Relaxed point defects in Ca2Ge3O8 (C2/m)

Each is one defect in a periodic cell, named by the atoms that it adds and removes. Nearby atoms may have rearranged, and its site needn't be the most stable one. Unless it was free, the lattice is the bulk crystal's, which may come from another functional.

Ge in place of one O atom (Ca12Ge19O47, charge -4), loosely relaxed in r2SCAN:
78
Lattice="3.3723 0 -9.2433 5.5714 8.82 -0.0125 5.5714 -8.82 -0.0125" pbc="T T T"
Ge 8.997 2.838 -9.254
Ge 3.43 -0.104 -9.186
O 7.679 -4.018 -8.884
O 13.184 -1.383 -8.853
O 7.579 -1.489 -8.787
O 13.21 1.242 -8.77
O 7.646 1.599 -8.822
O 7.734 4.136 -8.83
Ca 5.567 3.022 -8.713
Ca 5.59 -3.007 -8.492
Ca 11.203 -0.023 -8.414
O 9.267 -2.726 -7.403
O 3.791 -0.4 -7.385
O 9.339 2.816 -7.382
O 9.307 -5.611 -7.286
O 9.272 0.041 -7.186
O 9.34 5.682 -7.237
O 6.704 -5.52 -7.132
Ge 8.067 -4.267 -7.058
Ge 8.066 7.081 -7.061
Ge 8.016 -6.981 -7.022
Ge 8.004 -1.291 -6.967
Ge 8 1.379 -6.992
Ge 8.132 4.331 -7.002
O 6.857 5.606 -6.893
O 6.732 0.036 -6.775
O 6.82 2.905 -6.58
O 6.798 -2.822 -6.521
O 12.145 -0.759 -6.461
Ca 10.693 -2.849 -5.594
Ca 4.887 0.047 -5.41
Ca 10.668 2.926 -5.403
O 8.547 -4.09 -5.223
O 3.043 -1.602 -5.24
O 8.483 -1.546 -5.187
O 8.407 1.541 -5.207
O 8.593 4.152 -5.164
Ge 7.269 2.899 -4.679
Ge 7.289 8.334 -4.658
Ge 7.693 -7.073 -4.634
Ge 7.24 -2.836 -4.642
O 5.896 -1.588 -4.195
O 5.902 1.712 -4.171
O 6.084 4.295 -4.177
O 6.091 -4.201 -4.009
O 11.416 -1.438 -4.032
Ca 3.909 -3.01 -3.778
Ca 9.437 -0.073 -3.8
Ca 4.021 3.366 -3.709
O 10.34 1.828 -3.56
O 7.715 -2.62 -2.801
O 2.37 -0.778 -2.842
O 7.677 2.875 -2.78
O 7.615 0.076 -2.605
Ge 6.21 -7.173 -2.472
Ge 6.385 -1.282 -2.379
Ge 6.405 1.415 -2.366
O 7.764 5.625 -2.379
Ge 6.514 4.359 -2.292
Ge 6.635 -4.3 -2.165
O 5.13 0.079 -2.204
Ge 6.486 7.121 -2.236
O 8.222 -5.107 -2.051
O 5.257 5.703 -2.098
O 5.245 -2.791 -1.908
O 5.259 2.885 -1.886
O 10.787 -0.227 -1.814
O 5.511 -5.603 -1.644
Ca 8.991 -3.023 -0.852
Ca 3.224 0.052 -0.91
Ca 9.017 2.968 -0.772
O 6.802 -1.398 -0.554
O 1.323 -1.44 -0.451
O 6.898 1.569 -0.53
O 6.925 4.108 -0.461
O 6.923 -3.876 -0.326
O 1.316 1.174 -0.229
Ge 5.555 -2.691 -0.041

Ge in place of one O atom (Ca12Ge19O47, charge +3, atomic moments summing to 0.8 μB), loosely relaxed in r2SCAN:
78
Lattice="3.3723 0 -9.2433 5.5714 8.82 -0.0125 5.5714 -8.82 -0.0125" pbc="T T T"
Ge 8.992 2.892 -9.247
O 7.613 -4.295 -8.784
O 7.664 -1.685 -8.761
O 13.264 -1.263 -8.791
O 13.234 1.291 -8.793
O 7.698 4.2 -8.782
O 7.689 1.597 -8.742
Ca 5.582 -2.94 -8.487
Ca 11.123 -0.022 -8.51
Ca 5.632 2.899 -8.495
O 9.344 -3.01 -7.431
O 3.843 -0.041 -7.415
O 9.367 2.921 -7.389
O 9.347 -5.849 -7.211
Ge 8.21 -7.336 -7.068
O 9.364 -0.038 -7.085
O 9.378 5.869 -7.085
Ge 8.119 -4.464 -7.023
Ge 8.111 -1.407 -6.964
Ge 8.118 4.462 -6.972
Ge 8.154 7.254 -6.994
Ge 8.1 1.353 -6.943
O 6.889 5.879 -6.87
O 6.862 -0.045 -6.75
O 6.931 -5.861 -6.467
O 6.887 -3.004 -6.518
O 12.403 -0.156 -6.513
O 6.855 2.938 -6.51
Ca 10.684 -3.026 -5.562
Ca 10.445 2.957 -5.383
Ca 5.108 0.058 -5.348
O 8.575 -1.761 -5.165
O 8.5 4.257 -5.15
O 8.538 -4.356 -5.117
O 3.032 -1.184 -5.134
O 8.531 1.639 -5.145
Ge 8.001 -6.332 -4.763
Ge 7.223 -2.948 -4.658
Ge 7.107 8.558 -4.665
Ge 7.22 2.945 -4.641
O 11.77 1.356 -4.308
O 5.984 -4.285 -4.174
O 5.993 -1.668 -4.13
O 11.41 -1.408 -4.117
O 6.016 1.642 -4.116
O 6.002 4.294 -4.076
Ca 3.894 -2.917 -3.912
Ca 9.36 -0.056 -3.916
Ca 3.919 4.143 -3.075
O 7.702 -3.042 -2.783
O 2.03 -0.054 -2.824
O 7.712 2.964 -2.788
O 7.633 -5.908 -2.662
O 7.657 -0.036 -2.482
O 7.691 5.921 -2.5
Ge 6.415 -7.351 -2.343
O 5.17 -5.975 -2.267
Ge 6.333 -4.509 -2.345
Ge 6.41 -1.396 -2.318
Ge 6.379 1.363 -2.332
Ge 6.597 4.454 -2.286
Ge 6.366 7.203 -2.286
O 5.156 -0.047 -2.179
O 10.742 -0.002 -1.957
O 5.175 5.782 -2.036
O 5.16 -2.999 -1.922
O 5.225 2.878 -1.845
Ca 8.948 2.878 -0.856
Ca 3.385 -0.029 -0.802
O 6.825 -4.319 -0.562
Ca 8.87 -2.9 -0.586
O 1.303 1.294 -0.554
O 6.83 -1.698 -0.526
O 1.284 -1.303 -0.523
O 6.888 1.601 -0.534
O 6.934 4.195 -0.491
Ge 5.54 -2.989 -0.053
Ge 0.026 -0.013 -0.046

Ge in place of one O atom (Ca12Ge19O47, charge +1, atomic moments summing to 0.6 μB), loosely relaxed in r2SCAN:
78
Lattice="3.3723 0 -9.2433 5.5714 8.82 -0.0125 5.5714 -8.82 -0.0125" pbc="T T T"
Ge 8.977 2.921 -9.253
Ge 8.96 8.746 -9.223
O 7.598 -4.189 -8.787
O 7.604 -1.615 -8.787
O 13.179 -1.315 -8.767
O 7.689 1.629 -8.777
O 7.673 4.222 -8.763
O 13.257 1.252 -8.717
Ca 5.542 -2.924 -8.479
Ca 11.126 -0.052 -8.545
Ca 5.62 2.898 -8.548
O 9.273 -2.808 -7.415
O 3.896 -0.331 -7.43
O 9.362 2.934 -7.392
O 9.526 -5.36 -7.143
O 9.375 0.017 -7.142
Ge 7.988 -4.358 -6.984
Ge 8.112 -1.344 -6.981
Ge 8.143 1.408 -6.965
O 9.364 5.797 -7.047
Ge 8.178 7.22 -6.98
Ge 7.82 -7.306 -6.912
O 6.756 -5.768 -6.907
Ge 8.099 4.436 -6.932
O 6.893 0.038 -6.807
O 6.89 5.88 -6.773
O 6.78 -2.892 -6.502
O 12.336 -0.04 -6.472
O 6.879 2.932 -6.505
Ca 10.599 -3.051 -5.551
Ge 4.084 2.34 -5.621
Ca 5.189 -0.151 -5.445
Ca 10.597 2.954 -5.398
O 8.446 -4.197 -5.167
O 8.498 -1.63 -5.15
O 8.624 1.651 -5.169
O 2.958 -1.169 -5.108
O 8.535 4.223 -5.117
Ge 7.21 -2.923 -4.629
Ge 12.615 -0.221 -4.616
Ge 7.294 2.888 -4.613
O 11.6 1.257 -4.203
O 5.932 -4.25 -4.114
O 5.969 -1.674 -4.066
O 11.382 -1.444 -4.122
O 6.214 1.47 -4.098
O 5.987 4.188 -4.124
Ca 3.864 -2.937 -3.878
Ca 9.38 -0.011 -3.868
Ca 3.771 3.894 -3.23
O 7.701 -3.051 -2.762
O 2.011 -0.077 -2.794
O 7.732 2.969 -2.748
O 7.622 5.881 -2.542
O 7.591 -5.945 -2.444
O 7.696 -0.085 -2.38
Ge 6.386 -7.35 -2.32
Ge 6.321 -4.542 -2.305
Ge 6.407 -1.421 -2.282
Ge 6.431 1.332 -2.295
Ge 6.522 4.413 -2.323
Ge 6.299 7.166 -2.292
O 5.117 -5.973 -2.179
O 5.182 -0.042 -2.113
O 5.111 5.713 -2.119
O 5.143 -2.967 -1.898
O 10.709 -0.055 -1.897
O 5.234 2.857 -1.871
Ca 3.343 -0.004 -0.814
Ca 8.86 -2.937 -0.672
Ca 8.935 2.908 -0.736
O 6.785 -4.273 -0.511
O 6.83 -1.693 -0.5
O 1.24 -1.378 -0.548
O 1.261 1.229 -0.494
O 6.901 1.625 -0.5
O 6.889 4.22 -0.506
Ge 5.51 -2.929 -0.031

Ge in place of one O atom (Ca12Ge19O47, charge +5, atomic moments summing to 0.7 μB), loosely relaxed in r2SCAN:
78
Lattice="3.3723 0 -9.2433 5.5714 8.82 -0.0125 5.5714 -8.82 -0.0125" pbc="T T T"
Ge 8.986 2.893 -9.249
O 13.192 1.292 -8.873
O 7.668 -4.347 -8.796
O 7.704 -1.728 -8.767
O 7.703 4.226 -8.767
O 13.284 -1.237 -8.728
O 7.671 1.601 -8.745
Ca 5.606 -2.963 -8.494
Ca 11.109 -0.027 -8.525
Ca 5.636 2.889 -8.445
O 9.402 -3.071 -7.432
O 9.351 2.91 -7.408
O 3.797 0.089 -7.349
Ge 8.091 -7.313 -7.16
O 9.304 -5.968 -7.127
O 9.371 -0.043 -7.079
O 9.424 5.88 -7.051
Ge 8.171 -4.478 -7.048
Ge 8.138 -1.421 -6.982
Ge 8.075 1.339 -6.961
Ge 8.112 4.486 -6.972
Ge 8.237 7.27 -6.969
O 6.866 -0.091 -6.784
O 6.931 5.964 -6.826
O 6.898 -5.924 -6.517
O 6.935 -3.07 -6.518
O 12.519 0.168 -6.457
O 6.833 2.977 -6.506
Ca 10.727 -3 -5.544
Ca 10.302 2.899 -5.444
Ca 5.165 0.027 -5.331
O 8.609 -1.787 -5.179
O 8.457 1.605 -5.154
O 8.499 4.257 -5.156
O 8.56 -4.439 -5.123
O 3.027 -1.134 -5.124
Ge 7.465 -5.972 -4.651
Ge 7.279 -2.952 -4.676
Ge 12.703 -0.186 -4.633
Ge 7.183 2.951 -4.648
O 6.185 -4.544 -4.256
O 11.713 1.42 -4.269
O 5.969 -1.798 -4.146
O 11.434 -1.344 -4.134
O 5.947 1.681 -4.113
O 6.029 4.332 -4.073
Ca 3.843 -2.915 -3.911
Ca 9.349 -0.059 -3.911
Ca 3.992 4.095 -3.098
O 7.715 -3.13 -2.819
O 2.032 0.001 -2.809
O 7.71 2.972 -2.814
O 7.69 -5.963 -2.727
O 7.61 -0.058 -2.541
O 7.696 5.954 -2.475
Ge 6.406 -7.37 -2.283
Ge 6.385 -4.508 -2.286
Ge 6.381 -1.411 -2.337
Ge 6.343 1.354 -2.341
Ge 6.618 4.465 -2.282
Ge 6.357 7.213 -2.273
O 5.233 -5.95 -2.21
O 5.121 -0.083 -2.236
O 5.181 5.797 -2.055
O 5.185 -3.069 -1.953
O 10.738 -0.002 -1.943
O 5.221 2.868 -1.832
Ca 8.923 2.889 -0.901
Ca 3.395 -0.045 -0.784
Ca 8.914 -2.882 -0.599
O 6.835 -1.718 -0.563
O 6.866 1.576 -0.553
O 6.9 -4.33 -0.54
O 1.278 -1.291 -0.498
O 1.312 1.303 -0.517
O 6.935 4.19 -0.493
Ge 5.578 -3.021 -0.054
Ge 0.032 0 -0.032

Ge in place of one O atom (Ca12Ge19O47, charge -1, atomic moments summing to 0.5 μB), loosely relaxed in r2SCAN:
78
Lattice="3.3723 0 -9.2433 5.5714 8.82 -0.0125 5.5714 -8.82 -0.0125" pbc="T T T"
O 7.733 -1.67 -8.905
O 7.733 1.67 -8.905
O 7.684 -4.261 -8.764
O 13.21 -1.292 -8.791
O 13.21 1.292 -8.791
O 7.683 4.261 -8.764
Ca 11.18 0 -8.536
Ca 5.634 -2.876 -8.445
Ca 5.634 2.876 -8.445
O 9.333 -2.928 -7.398
O 9.333 2.929 -7.399
O 3.65 0 -7.334
O 9.33 -5.913 -7.14
O 9.492 0 -7.051
O 9.33 5.913 -7.14
Ge 8.184 -1.39 -6.966
Ge 6.256 -0.001 -6.986
Ge 8.183 1.39 -6.966
Ge 8.085 -7.296 -6.948
Ge 8.069 -4.546 -6.949
Ge 8.069 4.545 -6.949
Ge 8.085 7.295 -6.948
O 6.83 -5.95 -6.803
O 6.83 5.949 -6.803
O 6.806 -3.215 -6.467
O 12.379 0 -6.511
O 6.806 3.214 -6.467
Ca 10.624 -2.963 -5.432
Ca 10.624 2.963 -5.432
O 8.601 -4.293 -5.147
O 8.577 -1.728 -5.111
O 2.884 -1.329 -5.083
O 2.884 1.329 -5.083
O 8.576 1.728 -5.111
O 8.6 4.293 -5.147
Ca 4.736 0 -4.754
Ge 7.286 -3.017 -4.66
Ge 12.738 0 -4.659
Ge 7.286 3.017 -4.66
O 6.012 -4.302 -4.103
O 6.009 -1.715 -4.134
O 11.491 -1.304 -4.132
O 11.491 1.304 -4.133
O 6.009 1.715 -4.134
O 6.012 4.302 -4.104
Ca 9.456 0 -3.938
Ca 3.918 -2.993 -3.846
Ca 3.918 2.993 -3.846
O 7.704 -2.984 -2.772
O 2.07 0 -2.775
O 7.704 2.984 -2.772
O 7.684 -5.918 -2.487
O 7.68 0 -2.533
O 7.684 5.918 -2.488
Ge 6.397 -7.275 -2.318
Ge 6.452 -4.515 -2.308
Ge 6.475 -1.425 -2.346
O 5.192 0 -2.274
Ge 6.474 1.424 -2.346
Ge 6.452 4.515 -2.308
Ge 6.397 7.275 -2.318
O 5.181 -5.877 -2.118
O 5.181 5.877 -2.118
O 5.226 -2.987 -1.908
O 10.725 0 -1.908
O 5.226 2.987 -1.908
Ca 8.945 -2.951 -0.771
Ca 3.376 0 -0.825
Ca 8.945 2.951 -0.771
O 6.898 -1.653 -0.554
O 6.898 1.653 -0.554
O 6.898 -4.263 -0.495
O 1.266 -1.29 -0.508
O 1.266 1.29 -0.508
O 6.898 4.264 -0.495
Ge 5.596 -2.972 -0.035
Ge 11.12 0 -0.033
Ge 5.597 2.972 -0.035

Ge in place of one O atom (Ca12Ge19O47, charge -3, atomic moments summing to 0.6 μB), loosely relaxed in r2SCAN:
78
Lattice="3.3723 0 -9.2433 5.5714 8.82 -0.0125 5.5714 -8.82 -0.0125" pbc="T T T"
Ge 3.401 -0.043 -9.193
Ge 8.981 2.834 -9.238
O 7.621 -4.049 -8.855
O 13.171 -1.34 -8.881
O 7.563 -1.496 -8.796
O 7.641 1.597 -8.793
O 7.716 4.138 -8.827
O 13.2 1.273 -8.712
Ca 5.588 3.014 -8.654
Ca 5.567 -2.959 -8.512
Ca 11.177 -0.025 -8.425
O 9.249 -2.742 -7.417
O 3.788 -0.347 -7.396
O 9.328 2.835 -7.371
O 9.303 -5.615 -7.268
O 9.322 5.712 -7.258
O 9.27 0.044 -7.176
Ge 8.063 7.117 -7.083
Ge 8.041 -6.983 -6.961
O 6.726 -5.567 -7.009
Ge 8.054 -4.271 -7.036
Ge 8.003 -1.29 -6.974
Ge 8.02 1.395 -6.958
Ge 8.114 4.361 -7.004
O 6.838 5.647 -6.931
O 6.75 0.053 -6.758
O 6.821 2.922 -6.554
O 6.789 -2.822 -6.522
O 12.132 -0.712 -6.461
Ca 10.682 -2.841 -5.613
Ca 4.939 0.037 -5.411
Ca 10.621 3.032 -5.432
O 3.032 -1.576 -5.266
O 8.542 -4.083 -5.218
O 8.483 -1.546 -5.192
O 8.437 1.597 -5.162
O 8.572 4.202 -5.161
Ge 7.255 2.93 -4.661
Ge 7.246 8.323 -4.68
Ge 7.235 -2.828 -4.639
Ge 7.979 -7.165 -4.464
O 5.896 -1.589 -4.18
O 5.913 1.723 -4.157
O 10.926 1.446 -4.067
O 6.104 4.329 -4.14
O 6.084 -4.204 -4.038
O 11.414 -1.472 -4.016
Ca 3.875 -2.954 -3.77
Ca 9.43 -0.054 -3.836
Ca 4.026 3.561 -3.616
O 7.713 -2.64 -2.803
O 2.372 -0.798 -2.843
O 7.703 2.875 -2.764
O 7.627 0.07 -2.575
Ge 6.32 -7.279 -2.464
Ge 6.403 -1.306 -2.366
Ge 6.402 1.405 -2.36
O 7.763 5.631 -2.319
Ge 6.544 -4.373 -2.191
O 5.144 0.055 -2.185
Ge 6.522 4.355 -2.25
Ge 6.494 7.1 -2.241
O 5.238 5.704 -2.059
O 8.146 -5.14 -2.018
O 5.342 -5.733 -1.944
O 5.222 -2.829 -1.916
O 5.264 2.885 -1.872
O 10.793 -0.05 -1.846
Ca 3.236 0.069 -0.912
Ca 8.914 -3.034 -0.816
Ca 8.982 2.957 -0.729
O 6.81 -1.474 -0.541
O 1.272 -1.382 -0.468
O 6.885 1.567 -0.52
O 6.797 -3.995 -0.353
O 6.915 4.105 -0.425
O 1.29 1.238 -0.294
Ge 5.511 -2.729 -0.048

Ge in place of one Ca atom (Ca11Ge19O48, charge +2), loosely relaxed in r2SCAN:
78
Lattice="3.3723 0 -9.2433 5.5714 8.82 -0.0125 5.5714 -8.82 -0.0125" pbc="T T T"
Ge 8.916 -2.905 -9.239
Ge 8.917 2.907 -9.24
O 7.653 -4.244 -8.755
O 13.298 -1.284 -8.755
O 13.3 1.288 -8.755
O 7.653 4.245 -8.756
O 7.586 -1.622 -8.712
O 7.588 1.624 -8.711
Ca 5.574 -2.969 -8.539
Ca 5.576 2.972 -8.539
Ca 11.139 0.001 -8.387
O 9.318 -2.914 -7.376
O 3.922 -0.002 -7.356
O 9.319 2.917 -7.377
O 9.401 -5.84 -7.127
O 9.164 0.001 -7.112
O 9.398 5.841 -7.129
Ge 8.24 -7.285 -6.961
Ge 8.114 4.504 -6.95
Ge 8.235 7.285 -6.961
Ge 8.116 -4.503 -6.949
Ge 8.015 -1.434 -6.92
Ge 8.016 1.437 -6.918
O 6.943 -5.947 -6.705
O 6.937 5.947 -6.711
O 6.823 -2.952 -6.507
O 6.601 0.003 -6.548
O 12.581 0.005 -6.48
O 6.824 2.954 -6.507
Ca 10.636 -2.957 -5.409
Ca 10.637 2.959 -5.409
Ge 5.185 0.008 -5.277
O 8.523 -4.219 -5.13
O 8.483 -1.617 -5.129
O 3.269 -1.213 -5.15
O 3.292 1.202 -5.149
O 8.487 1.622 -5.129
O 8.524 4.223 -5.132
Ge 7.239 -2.928 -4.668
Ge 7.241 2.932 -4.667
Ge 1.823 -0.002 -4.611
O 5.819 -1.436 -4.28
O 5.826 1.446 -4.275
O 11.671 -1.313 -4.203
O 11.679 1.318 -4.204
O 5.925 -4.141 -4.135
O 5.926 4.145 -4.135
Ca 3.868 -2.943 -3.864
Ca 9.479 0.001 -3.887
Ca 3.87 2.946 -3.865
O 7.557 -2.797 -2.815
O 2.153 0 -2.77
O 7.56 2.804 -2.814
O 7.631 -5.809 -2.518
O 7.615 0.002 -2.545
O 7.629 5.813 -2.518
Ge 6.433 -7.251 -2.365
Ge 6.43 7.254 -2.365
Ge 6.353 -4.461 -2.329
Ge 6.381 -1.361 -2.279
Ge 6.382 1.367 -2.28
Ge 6.353 4.464 -2.328
O 5.137 -5.88 -2.223
O 5.135 5.882 -2.222
O 5.145 0.003 -2.103
O 5.132 -2.862 -1.885
O 10.766 0.002 -1.946
O 5.133 2.866 -1.886
Ca 8.925 -2.896 -0.794
Ca 3.331 0.001 -0.773
Ca 8.927 2.898 -0.796
O 6.822 -4.191 -0.55
O 1.294 -1.312 -0.554
O 1.295 1.314 -0.554
O 6.834 -1.602 -0.474
O 6.835 1.605 -0.474
O 6.823 4.193 -0.55
Ge 0.04 0.001 -0.05

Ge in place of one Ca atom (Ca11Ge19O48, charge +1, atomic moments summing to 0.8 μB), loosely relaxed in r2SCAN:
78
Lattice="3.3723 0 -9.2433 5.5714 8.82 -0.0125 5.5714 -8.82 -0.0125" pbc="T T T"
O 7.654 -4.214 -8.768
O 13.244 -1.301 -8.766
O 13.244 1.304 -8.766
O 7.654 4.216 -8.769
O 7.625 -1.606 -8.724
O 7.625 1.609 -8.724
Ca 5.564 -2.944 -8.505
Ca 11.17 0.001 -8.454
Ca 5.564 2.947 -8.505
O 9.346 -2.928 -7.391
O 3.798 0.001 -7.381
O 9.346 2.931 -7.391
O 9.358 -5.867 -7.127
O 9.274 0.002 -7.124
O 9.358 5.87 -7.127
Ge 8.104 -4.506 -6.962
Ge 8.104 4.509 -6.962
Ge 8.139 -7.29 -6.942
Ge 8.119 -1.436 -6.94
Ge 8.119 1.439 -6.94
Ge 8.139 7.293 -6.943
O 6.866 -5.882 -6.788
O 6.865 5.885 -6.788
O 6.802 0.002 -6.581
O 6.862 -2.927 -6.504
O 12.422 0.002 -6.522
O 6.862 2.929 -6.503
Ca 10.646 -2.965 -5.403
Ca 10.647 2.968 -5.404
Ge 5.502 0.002 -5.258
O 8.546 -4.244 -5.143
O 8.547 -1.636 -5.135
O 2.94 -1.309 -5.129
O 2.941 1.311 -5.129
O 8.547 1.64 -5.134
O 8.546 4.247 -5.143
Ge 7.292 -2.946 -4.657
Ge 7.293 2.949 -4.657
Ge 1.693 0.001 -4.636
O 5.97 -1.483 -4.226
O 11.532 -1.3 -4.154
O 11.533 1.303 -4.155
O 5.97 1.486 -4.226
O 5.949 -4.143 -4.138
O 5.949 4.146 -4.138
Ca 3.873 -2.879 -3.9
Ca 9.496 0.002 -3.87
Ca 3.873 2.882 -3.9
O 7.611 -2.843 -2.795
O 2.078 0.001 -2.769
O 7.612 2.846 -2.795
O 7.632 -5.842 -2.53
O 7.653 0.002 -2.51
O 7.632 5.845 -2.53
Ge 6.401 -7.263 -2.343
Ge 6.379 -4.473 -2.334
Ge 6.421 -1.377 -2.276
Ge 6.421 1.379 -2.276
Ge 6.38 4.476 -2.334
Ge 6.401 7.266 -2.343
O 5.141 -5.858 -2.184
O 5.141 5.86 -2.184
O 5.18 0.001 -2.128
O 5.157 -2.864 -1.902
O 10.731 0.002 -1.897
O 5.157 2.866 -1.902
Ca 8.929 -2.927 -0.775
Ca 3.331 0.002 -0.803
Ca 8.93 2.93 -0.775
O 6.832 -4.21 -0.544
O 6.854 -1.623 -0.48
O 1.281 -1.307 -0.531
O 1.281 1.311 -0.531
O 6.854 1.625 -0.48
O 6.832 4.213 -0.544
Ge 5.574 -8.818 -0.021
Ge 5.555 -2.912 -0.014
Ge 5.556 2.915 -0.015

One Ca vacancy (Ca23Ge36O96, charge -2), relaxed in r2SCAN:
155
Lattice="-11.1427 5.88 0.0251 -1.6861 -11.76 4.6217 2.1991 8.82 9.2308" pbc="T T T"
Ge -0.024 0.005 0.008
Ge -5.577 2.936 0.018
Ca -3.362 -0.004 0.751
Ca -8.945 2.975 0.816
O -5.173 2.925 1.869
O -10.814 5.885 1.884
O -5.192 0 2.116
O -10.762 2.947 2.16
Ge -0.857 -4.31 2.309
Ge -0.846 -1.515 2.312
Ge -6.428 -1.386 2.308
Ge -6.429 1.4 2.325
Ge -0.845 1.524 2.309
Ge -6.444 4.515 2.328
O -2.118 -2.947 2.435
O -2.115 2.956 2.424
O -7.658 5.879 2.44
O -7.678 -0.004 2.489
O -2.181 0.002 2.721
O -2.085 -5.88 2.756
O -7.662 -2.941 2.754
O -7.65 2.923 2.768
Ca -3.891 -2.925 3.847
Ca -3.895 2.928 3.837
Ca -9.481 0.012 3.892
O -5.971 -7.521 4.129
O -11.553 -4.575 4.141
O -5.968 -4.23 4.121
O -5.982 -1.635 4.112
O -11.536 -1.299 4.147
O -0.582 -1.339 4.113
O -11.543 1.32 4.144
O -0.583 1.346 4.11
O -5.98 1.635 4.126
O -5.941 4.223 4.117
O -0.395 4.56 4.115
O -5.939 7.521 4.12
Ge -1.672 -5.864 4.622
Ge -7.261 -2.93 4.635
Ge -1.752 0.003 4.588
Ge -7.257 2.96 4.644
Ge -1.67 5.863 4.613
Ge -7.252 8.789 4.649
O -2.998 -10.451 5.1
O -8.538 -7.533 5.122
O -2.964 -7.154 5.112
O -2.965 -4.565 5.123
O -8.534 -4.221 5.123
O -8.548 -1.634 5.137
O -3.055 -1.288 5.149
O -3.055 1.291 5.148
O -8.545 1.64 5.135
O -2.964 4.571 5.117
O -8.478 4.25 5.171
O -8.477 7.504 5.172
Ca 0.593 2.789 5.285
Ca -10.553 3.091 5.312
Ca -5.039 -5.869 5.389
Ca -10.624 -2.965 5.438
Ca -5.077 0.004 5.405
Ca -5.053 5.867 5.379
O -1.28 -5.874 6.487
O -6.847 -2.928 6.49
O -1.326 0.001 6.479
O -6.824 2.884 6.515
O -1.275 5.875 6.482
O -6.819 8.869 6.519
O -1.302 -8.82 6.749
O -1.27 -2.921 6.731
O -1.27 2.919 6.726
O -6.831 -5.883 6.759
O -6.867 -0.01 6.781
O -6.802 5.878 6.835
Ge -2.54 -7.442 6.925
Ge -8.127 -4.52 6.949
Ge -2.501 -4.323 6.927
Ge -2.535 -1.547 6.924
Ge -8.11 1.391 6.941
Ge -2.535 1.544 6.925
Ge -2.507 4.314 6.919
Ge -8.082 4.501 6.935
Ge -8.082 7.256 6.937
Ge -2.525 7.417 6.922
Ge -8.098 10.364 6.94
Ge -8.107 -1.405 6.956
O -3.76 -2.954 7.138
O -9.349 -0.01 7.13
O -3.763 2.948 7.136
O -3.77 8.808 7.112
O -9.345 11.764 7.122
O -9.308 5.878 7.211
O -3.76 -5.876 7.372
O -9.327 -2.929 7.393
O -3.796 -0.001 7.401
O -9.348 2.923 7.392
O -3.761 5.868 7.364
O -9.342 8.835 7.39
Ca -5.591 -2.949 8.48
Ca -11.155 -0.014 8.508
Ca -0.015 0.002 8.461
Ca -5.593 2.925 8.488
Ca -0.008 5.866 8.476
Ca -5.593 8.831 8.493
O -2.068 -4.59 8.738
O -2.088 -1.3 8.74
O -2.09 1.299 8.741
O -2.077 4.573 8.732
O -2.087 7.167 8.729
O -2.091 10.462 8.732
O -7.65 -1.655 8.761
O -7.668 1.624 8.763
O -7.648 4.214 8.753
O -7.647 7.545 8.755
O -7.662 10.144 8.764
O -7.669 13.411 8.754
Ge -3.372 -0.003 9.246
Ge -8.946 2.933 9.25
Ge -3.371 5.87 9.23
Ge -8.94 8.829 9.249
O -4.645 -4.592 9.738
O 0.915 1.64 9.732
O 0.911 4.229 9.731
O -4.656 4.572 9.74
O -4.661 7.168 9.729
O 0.89 7.515 9.71
O -4.67 10.462 9.741
O -10.223 -1.645 9.756
O -4.657 -1.306 9.751
O -4.662 1.294 9.757
O -10.236 1.643 9.764
O -10.23 4.241 9.757
Ca -1.153 -2.94 9.993
Ca -6.74 -0.015 10.011
Ca -1.153 2.937 9.999
Ca -6.734 5.878 9.983
O -2.969 -0.002 11.111
O -8.545 2.944 11.124
O -2.977 5.877 11.097
O -8.547 8.821 11.124
O -2.967 -2.946 11.372
O -8.544 0.011 11.388
O -2.974 2.94 11.37
O -8.541 5.881 11.376
Ge -4.217 -1.557 11.554
Ge -9.79 1.394 11.573
Ge -4.222 1.549 11.56
Ge -4.221 4.334 11.552
Ge -9.788 4.49 11.567
Ge -9.779 7.278 11.566
O 0.113 0.008 11.721
O -5.466 2.942 11.741
O 0.109 -2.933 11.98
O -5.458 -0.006 11.996
Ca -1.701 0.014 13.109
Ca -7.285 2.945 13.141
